Relaxed structures from a DFT study of these cases:
- the reaction Zn(N2H4)* + N2H4(g) → Zn(N2H4)2* at a top Zn atom (originally bonded to 4 F and 1 O) on fluorinated wurtzite ZnO(10-10), with 11.9 F per nm²
- the reaction Zn(N2H4)2* + 2 F* → Zn vacancy + ZnF2(N2H4)2(g) at a top Zn atom (originally bonded to 4 F and 1 O) on fluorinated wurtzite ZnO(10-10), with 11.9 F per nm²
- the reaction Zn* + 2 F* → Zn vacancy + ZnF2(g) at a top Zn atom (originally bonded to 4 F and 1 O) on fluorinated wurtzite ZnO(10-10), with 11.9 F per nm²
- the reaction Zn* + 2 F* + 2 N2H4(g) → Zn vacancy + ZnF2(N2H4)2(g) at a top Zn atom (originally bonded to 4 F and 1 O) on fluorinated wurtzite ZnO(10-10), with 11.9 F per nm²
- a top Zn atom (originally bonded to 4 F and 1 O) carrying 1 N2H4 on fluorinated wurtzite ZnO(10-10), with 11.9 F per nm²
- a top Zn atom (originally bonded to 4 F and 1 O) carrying 2 N2H4 on fluorinated wurtzite ZnO(10-10), with 11.9 F per nm²

They can include metastable forms and reference structures, such as a clean host or a free molecule. Learned potentials proposed many of the starting structures, and made any amorphous part.

A slab (32 F, 8 H, 4 N, 48 O and 64 Zn atoms), relaxed in r2SCAN+rVV10 with the first 72 atoms held:
156
Lattice="12.232 0 0 -5.4269 10.9622 0 0 0 32.5" pbc="T T F"
F 7.604 2.604 6
F 3.189 5.344 6
F -1.225 8.085 6
F 6.592 10.825 6
F 5.708 0.108 6.566
F 1.293 2.848 6.566
F 9.11 5.589 6.566
F 4.696 8.329 6.566
Zn 0.763 1.065 7.164
Zn 8.58 3.806 7.164
Zn 4.166 6.546 7.164
Zn -0.249 9.287 7.164
Zn 6.806 1.475 7.353
Zn 2.391 4.216 7.353
Zn -2.023 6.957 7.353
Zn 5.794 9.697 7.353
O 2.419 0.333 7.753
O 10.237 3.073 7.753
O 5.822 5.814 7.753
O 1.407 8.554 7.753
F 8.484 0.379 7.923
F 4.069 3.119 7.923
F -0.345 5.86 7.923
F 7.472 8.6 7.923
O 11.643 0.29 8.563
Zn 10.093 1.431 8.645
O 7.228 3.031 8.563
Zn 5.678 4.171 8.645
O 2.813 5.771 8.563
Zn 1.264 6.912 8.645
O -1.601 8.512 8.563
Zn -3.151 9.652 8.645
Zn 3.641 1.34 8.679
Zn -0.774 4.081 8.679
Zn 7.043 6.822 8.679
Zn 2.629 9.562 8.679
F 5.519 0.695 8.988
F 1.105 3.436 8.988
F 8.922 6.176 8.988
F 4.507 8.917 8.988
Zn 12.2 0.006 10.413
Zn 7.785 2.747 10.413
Zn 3.371 5.487 10.413
Zn -1.044 8.228 10.413
O 9.46 1.704 10.505
O 5.045 4.444 10.505
O 0.63 7.185 10.505
O -3.784 9.925 10.505
O 3.331 1.725 10.573
O -1.083 4.466 10.573
O 6.734 7.206 10.573
O 2.319 9.947 10.573
Zn 6.114 0.017 10.766
Zn 1.699 2.757 10.766
Zn -2.716 5.498 10.766
Zn 5.102 8.238 10.766
Zn 9.171 0.023 11.44
Zn 10.832 2.724 11.447
Zn 4.756 2.763 11.44
Zn 0.342 5.504 11.44
Zn 6.417 5.465 11.447
Zn -4.073 8.244 11.44
Zn 2.002 8.205 11.447
Zn -2.412 10.946 11.447
O 0.27 1.677 11.48
O 6.446 1.766 11.519
O 8.087 4.417 11.48
O 2.031 4.507 11.519
O -2.384 7.247 11.519
O 3.673 7.158 11.48
O -0.742 9.898 11.48
O 5.433 9.988 11.519
O 2.502 0.326 13.343
O 8.649 0.325 13.335
O 10.286 3.014 13.314
O 4.258 3.11 13.313
Zn 8.614 4.042 13.334
O -0.215 5.826 13.31
O 5.871 5.781 13.33
O 1.498 8.555 13.331
O 7.643 8.636 13.3
Zn 0.819 1.363 13.357
Zn 7.004 1.393 13.38
Zn 2.588 4.125 13.371
Zn 4.2 6.837 13.351
Zn -1.86 6.898 13.372
Zn -0.195 9.569 13.353
Zn 5.947 9.655 13.379
Zn 7.299 6.881 14.002
Zn 3.965 1.354 14.093
Zn -0.533 4.082 14.091
O 8.927 5.822 14.179
Zn 1.209 6.833 14.191
O 4.545 8.565 14.221
O 5.593 0.322 14.263
O 11.702 0.353 14.327
O 1.144 3.116 14.25
O 7.268 3.074 14.349
O 2.848 5.805 14.339
O -1.58 8.567 14.309
Zn 2.854 9.626 14.332
Zn 9.993 1.347 14.388
Zn 5.594 4.109 14.394
Zn -3.258 9.622 14.395
F 3.321 2.078 15.831
F 6.786 7.481 15.831
F -1.343 4.421 15.862
Zn 9.139 5.419 16.042
F 0.496 7.162 15.99
Zn 4.908 8.202 16.095
Zn 0.126 0.121 16.181
O 9.424 1.631 16.215
Zn 1.461 2.826 16.167
Zn 7.888 2.781 16.215
O 5.051 4.435 16.235
Zn 3.471 5.576 16.196
Zn -1.051 8.359 16.182
O 2.346 9.924 16.192
Zn 0.633 10.826 16.155
O -3.77 9.901 16.263
F -2.558 7.181 16.844
F 6.246 1.758 16.879
F 5.422 9.93 16.893
O 0.228 1.781 17.041
F 2.123 4.408 17.142
O 3.701 7.207 17.084
O -0.756 9.957 17.062
O 8.056 4.423 17.156
H -0.693 5.306 17.313
Zn 9.05 0.043 17.437
Zn 4.582 2.848 17.391
Zn 8 8.346 17.442
Zn 2.224 8.394 17.525
Zn 10.756 2.449 17.551
Zn 6.364 5.199 17.595
Zn -2.409 10.683 17.655
F 3.505 1.504 18.269
N -0.644 5.265 18.327
F 6.932 6.955 18.259
F 1.084 7.341 18.636
H -1.084 6.103 18.7
F 3.025 9.699 18.736
F 9.812 1.253 18.768
N -1.353 4.081 18.776
F 5.281 4.057 18.798
F -3.322 9.387 18.796
H 9.92 4.325 19.021
Zn 1.31 5.384 19.101
H 4.077 7.113 19.151
H -0.821 3.811 19.628
H 3.834 4.922 19.614
N 3.127 5.572 19.967
N 3.829 6.85 20.105
F 0.685 4.164 20.402
H 3.121 7.531 20.369
H 2.946 5.243 20.914

A molecule (2 F, 8 H, 4 N and 1 Zn atoms), relaxed in r2SCAN+rVV10:
15
pbc="F F F"
Zn -0.115 -1.313 0.409
F -0.532 -1.279 2.18
F 0.214 -2.351 -1.05
N -1.358 0.06 -0.642
N -0.65 0.218 -1.886
H -1.35 0.946 -0.149
H -2.321 -0.239 -0.768
H -0.332 -0.72 -2.132
H -1.277 0.557 -2.607
N 1.38 0.195 0.562
N 0.769 1.135 1.465
H 2.289 -0.128 0.88
H 1.487 0.639 -0.344
H 0.319 0.563 2.181
H 1.476 1.717 1.9

A molecule (2 F, 8 H, 4 N and 1 Zn atoms), relaxed in r2SCAN+rVV10:
15
pbc="F F F"
Zn 0.991 -0.128 0.919
F 1.983 0.617 2.213
F 0.693 -1.761 0.068
N 0.892 0.937 -0.894
N 1.398 0.077 -1.935
H 1.432 1.795 -0.903
H -0.091 1.168 -1.031
H 0.889 0.25 -2.795
H 1.194 -0.871 -1.618
N -1.078 -0.002 1.442
N -1.758 -0.422 0.243
H -1.4 0.925 1.692
H -1.262 -0.616 2.233
H -1.198 -1.204 -0.1
H -2.686 -0.763 0.469
